Relaxed structures: I4/mmm Rb2HgO2(001) on Cmc21 HfGeTe4(010)

8 cells of Rb2HgO2(001) on 3 of HfGeTe4(010), with [110] along [001]; the film is strained by +3.3% and −4.5% in the plane and +0.9% along its normal. The learned potential PET-MAD placed the film on the substrate, for up to three pairs of terminations. DFT then relaxed up to 6 Å on each side of the interface, with the rest of the substrate held and the rest of the film rigid, and the same atoms of each slab alone.

The interface (18 Ge, 18 Hf, 24 Hg, 48 O, 48 Rb and 72 Te atoms), relaxed in r2SCAN+rVV10:
228
Lattice="0 11.0356 0 -11.9408 0 0 0 0 60.48" pbc="T T F"
Te -11.938 10.693 7.39
Te -7.958 10.693 7.39
Te -3.978 10.693 7.39
Te -11.939 2.099 8.636
Te -7.959 2.099 8.636
Te -3.979 2.099 8.636
Te -9.957 8.017 8.978
Te -5.976 8.017 8.978
Te -1.996 8.017 8.978
Hf -9.952 0.031 9.517
Hf -5.972 0.031 9.517
Hf -1.992 0.031 9.517
Te -9.951 4.679 10.643
Te -5.971 4.679 10.643
Te -1.991 4.679 10.643
Ge -7.963 7.636 10.742
Ge -3.983 7.636 10.742
Ge -0.003 7.636 10.742
Ge -9.952 2.111 11.42
Ge -5.972 2.111 11.42
Ge -1.992 2.111 11.42
Te -7.961 10.209 11.524
Te -3.981 10.209 11.524
Te -0.001 10.209 11.524
Hf -7.961 5.528 12.644
Hf -3.98 5.528 12.644
Hf 0 5.528 12.644
Te -7.961 2.525 13.168
Te -3.98 2.525 13.168
Te 0 2.525 13.168
Te -9.951 7.589 13.476
Te -5.97 7.589 13.476
Te -1.99 7.589 13.476
Te -9.951 5.193 14.81
Te -5.97 5.193 14.81
Te -1.99 5.193 14.81
Te -9.951 10.711 15.427
Te -5.97 10.711 15.427
Te -1.99 10.711 15.427
Te -9.951 2.071 16.761
Te -5.97 2.071 16.761
Te -1.99 2.071 16.761
Te -7.961 8.043 17.069
Te -3.98 8.043 17.069
Te 0 8.043 17.069
Hf -7.961 0.01 17.593
Hf -3.98 0.01 17.593
Hf 0 0.01 17.593
Te -7.961 4.68 18.741
Te -3.98 4.68 18.741
Te 0 4.68 18.741
Ge -9.951 7.607 18.815
Ge -5.97 7.607 18.815
Ge -1.99 7.607 18.815
Ge -7.961 2.09 19.519
Ge -3.98 2.09 19.519
Ge 0 2.09 19.519
Te -9.951 10.198 19.593
Te -5.97 10.198 19.593
Te -1.99 10.198 19.593
Hf -9.951 5.528 20.742
Hf -5.97 5.528 20.742
Hf -1.99 5.528 20.742
Te -9.951 2.525 21.265
Te -5.97 2.525 21.265
Te -1.99 2.525 21.265
Te -7.961 7.589 21.573
Te -3.98 7.589 21.573
Te 0 7.589 21.573
Te -7.961 5.193 22.907
Te -3.98 5.193 22.907
Te 0 5.193 22.907
Te -7.961 10.711 23.524
Te -3.98 10.711 23.524
Te 0 10.711 23.524
Te -7.961 2.071 24.858
Te -3.98 2.071 24.858
Te 0 2.071 24.858
Te -9.951 8.043 25.166
Te -5.97 8.043 25.166
Te -1.99 8.043 25.166
Hf -9.95 0.011 25.686
Hf -5.971 0.01 25.688
Hf -1.99 0.01 25.687
Te -9.946 4.679 26.818
Te -5.969 4.672 26.819
Te -1.994 4.673 26.815
Ge -7.957 7.627 26.907
Ge -3.981 7.621 26.91
Ge -0.003 7.631 26.904
Ge -9.949 2.097 27.612
Ge -5.971 2.094 27.619
Ge -1.989 2.095 27.615
Te -7.96 10.201 27.691
Te -3.98 10.198 27.691
Te 0 10.204 27.69
Hf -3.981 5.539 28.811
Hf -7.953 5.551 28.807
Hf -0.005 5.557 28.794
Te -11.937 2.517 29.375
Te -7.964 2.513 29.38
Te -3.978 2.502 29.377
Te -9.947 7.631 29.688
Te -5.961 7.584 29.713
Te -2.002 7.599 29.704
Te -5.974 5.084 30.913
Te -1.97 5.107 30.898
Te -9.964 5.166 30.885
Rb -6.71 1.363 33.601
Rb -0.733 1.371 33.61
Rb -9.694 9.644 33.599
Rb -3.707 9.633 33.603
Rb -0.673 6.915 33.808
Rb -3.757 4.117 33.919
Rb -6.747 6.944 33.892
Rb -9.662 4.079 34.165
O -0.723 9.683 34.249
O -9.682 1.29 34.285
O -3.711 1.324 34.256
O -6.694 4.104 34.3
O -0.739 4.109 34.288
O -9.685 6.933 34.314
O -3.712 6.92 34.291
O -6.7 9.706 34.264
Hg -9.688 1.288 36.247
Hg -3.718 1.326 36.217
Hg -0.758 4.105 36.25
Hg -6.705 9.685 36.224
Hg -0.73 9.668 36.211
Hg -6.682 4.098 36.263
Hg -9.695 6.928 36.275
Hg -3.712 6.908 36.25
O -9.694 1.349 38.215
O -3.724 1.353 38.187
O -6.699 4.115 38.228
O -0.748 4.115 38.217
O -9.696 6.878 38.24
O -3.719 6.877 38.219
O -6.71 9.638 38.195
O -0.736 9.637 38.182
Rb -6.706 1.358 38.645
Rb -0.736 1.358 38.645
Rb -9.691 4.117 38.645
Rb -3.721 4.117 38.645
Rb -6.706 6.876 38.645
Rb -0.736 6.876 38.645
Rb -9.691 9.635 38.645
Rb -3.721 9.635 38.645
Rb -9.693 1.357 40.988
Rb -3.722 1.357 40.988
Rb -6.707 4.116 40.988
Rb -0.737 4.116 40.988
Rb -9.693 6.875 40.988
Rb -3.722 6.875 40.988
Rb -6.707 9.634 40.988
Rb -0.737 9.634 40.988
O -6.707 1.356 41.43
O -0.736 1.356 41.43
O -9.692 4.115 41.43
O -3.721 4.115 41.43
O -6.707 6.874 41.43
O -0.736 6.874 41.43
O -9.692 9.633 41.43
O -3.721 9.633 41.43
Hg -6.707 1.356 43.415
Hg -0.737 1.356 43.415
Hg -9.693 4.115 43.415
Hg -3.722 4.115 43.415
Hg -6.707 6.874 43.415
Hg -0.737 6.874 43.415
Hg -9.693 9.633 43.415
Hg -3.722 9.633 43.415
O -6.706 1.357 45.4
O -0.736 1.357 45.4
O -9.691 4.116 45.4
O -3.721 4.116 45.4
O -6.706 6.875 45.4
O -0.736 6.875 45.4
O -9.691 9.633 45.4
O -3.721 9.633 45.4
Rb -9.691 1.358 45.84
Rb -3.721 1.358 45.84
Rb -6.706 4.117 45.84
Rb -0.736 4.117 45.84
Rb -9.691 6.876 45.84
Rb -3.721 6.876 45.84
Rb -6.706 9.635 45.84
Rb -0.736 9.635 45.84
Rb -6.707 1.357 48.183
Rb -0.737 1.357 48.183
Rb -9.693 4.116 48.183
Rb -3.722 4.116 48.183
Rb -6.707 6.875 48.183
Rb -0.737 6.875 48.183
Rb -9.693 9.634 48.183
Rb -3.722 9.634 48.183
O -9.692 1.356 48.625
O -3.721 1.356 48.625
O -6.707 4.115 48.625
O -0.736 4.115 48.625
O -9.692 6.874 48.625
O -3.721 6.874 48.625
O -6.707 9.633 48.625
O -0.736 9.633 48.625
Hg -9.689 1.36 50.593
Hg -3.719 1.36 50.593
Hg -6.704 4.119 50.593
Hg -0.734 4.119 50.593
Hg -9.689 6.878 50.593
Hg -3.719 6.878 50.593
Hg -6.704 9.636 50.593
Hg -0.734 9.636 50.593
O -9.682 1.363 52.562
O -3.712 1.363 52.562
O -6.697 4.122 52.562
O -0.726 4.122 52.562
O -9.682 6.881 52.562
O -3.712 6.881 52.562
O -6.697 9.64 52.562
O -0.726 9.64 52.562
Rb -6.702 1.363 53.088
Rb -0.731 1.363 53.088
Rb -9.687 4.122 53.088
Rb -3.716 4.122 53.088
Rb -6.702 6.88 53.088
Rb -0.731 6.88 53.088
Rb -9.687 9.639 53.088
Rb -3.716 9.639 53.088

The strained slab of I4/mmm Rb2HgO2(001) alone (24 Hg, 48 O and 48 Rb atoms), relaxed in r2SCAN+rVV10:
120
Lattice="0 11.0356 0 -11.9408 0 0 0 0 33.6" pbc="T T F"
Rb -6.695 1.362 7.184
Rb -0.723 1.362 7.185
Rb -9.678 4.12 7.185
Rb -3.71 4.12 7.183
Rb -6.693 6.879 7.183
Rb -0.722 6.879 7.185
Rb -9.678 9.638 7.184
Rb -3.709 9.639 7.185
O -9.675 1.362 7.652
O -3.705 1.363 7.652
O -6.69 4.121 7.652
O -0.72 4.121 7.652
O -9.675 6.88 7.652
O -3.707 6.88 7.651
O -6.69 9.639 7.652
O -0.719 9.639 7.652
Hg -9.684 1.357 9.62
Hg -3.714 1.358 9.619
Hg -6.7 4.117 9.619
Hg -0.729 4.117 9.62
Hg -9.684 6.876 9.619
Hg -3.715 6.875 9.619
Hg -6.698 9.634 9.619
Hg -0.728 9.635 9.62
O -9.693 1.353 11.586
O -3.722 1.353 11.585
O -6.709 4.112 11.586
O -0.738 4.112 11.586
O -9.693 6.871 11.586
O -3.723 6.871 11.585
O -6.707 9.63 11.586
O -0.736 9.63 11.586
Rb -6.704 1.353 12.036
Rb -0.734 1.353 12.036
Rb -9.689 4.112 12.036
Rb -3.719 4.112 12.036
Rb -6.704 6.871 12.036
Rb -0.734 6.871 12.036
Rb -9.689 9.63 12.036
Rb -3.719 9.63 12.036
Rb -9.691 1.353 14.38
Rb -3.72 1.353 14.38
Rb -6.705 4.112 14.38
Rb -0.735 4.112 14.38
Rb -9.691 6.871 14.38
Rb -3.72 6.871 14.38
Rb -6.705 9.63 14.38
Rb -0.735 9.63 14.38
O -6.705 1.352 14.822
O -0.734 1.352 14.822
O -9.69 4.111 14.822
O -3.719 4.111 14.822
O -6.705 6.87 14.822
O -0.734 6.87 14.822
O -9.69 9.629 14.822
O -3.719 9.629 14.822
Hg -6.706 1.352 16.806
Hg -0.735 1.352 16.806
Hg -9.691 4.111 16.806
Hg -3.72 4.111 16.806
Hg -6.706 6.87 16.806
Hg -0.735 6.87 16.806
Hg -9.691 9.629 16.806
Hg -3.72 9.629 16.806
O -6.704 1.352 18.792
O -0.734 1.352 18.792
O -9.69 4.111 18.792
O -3.719 4.111 18.792
O -6.704 6.87 18.792
O -0.734 6.87 18.792
O -9.69 9.629 18.792
O -3.719 9.629 18.792
Rb -9.689 1.353 19.231
Rb -3.719 1.353 19.231
Rb -6.704 4.112 19.231
Rb -0.734 4.112 19.231
Rb -9.689 6.871 19.231
Rb -3.719 6.871 19.231
Rb -6.704 9.63 19.231
Rb -0.734 9.63 19.231
Rb -6.705 1.353 21.575
Rb -0.735 1.353 21.575
Rb -9.691 4.112 21.575
Rb -3.72 4.112 21.575
Rb -6.705 6.871 21.575
Rb -0.735 6.871 21.575
Rb -9.691 9.63 21.575
Rb -3.72 9.63 21.575
O -9.69 1.352 22.017
O -3.719 1.352 22.017
O -6.705 4.111 22.017
O -0.734 4.111 22.017
O -9.69 6.87 22.017
O -3.719 6.87 22.017
O -6.705 9.629 22.017
O -0.734 9.629 22.017
Hg -9.687 1.355 23.984
Hg -3.717 1.355 23.984
Hg -6.702 4.114 23.984
Hg -0.732 4.114 23.984
Hg -9.687 6.873 23.984
Hg -3.717 6.873 23.984
Hg -6.702 9.632 23.984
Hg -0.732 9.632 23.984
O -9.68 1.359 25.954
O -3.71 1.359 25.954
O -6.695 4.118 25.954
O -0.724 4.118 25.954
O -9.68 6.877 25.954
O -3.71 6.877 25.954
O -6.695 9.635 25.954
O -0.724 9.635 25.954
Rb -6.7 1.358 26.479
Rb -0.729 1.358 26.479
Rb -9.685 4.117 26.479
Rb -3.715 4.117 26.479
Rb -6.7 6.876 26.479
Rb -0.729 6.876 26.479
Rb -9.685 9.635 26.479
Rb -3.715 9.635 26.479
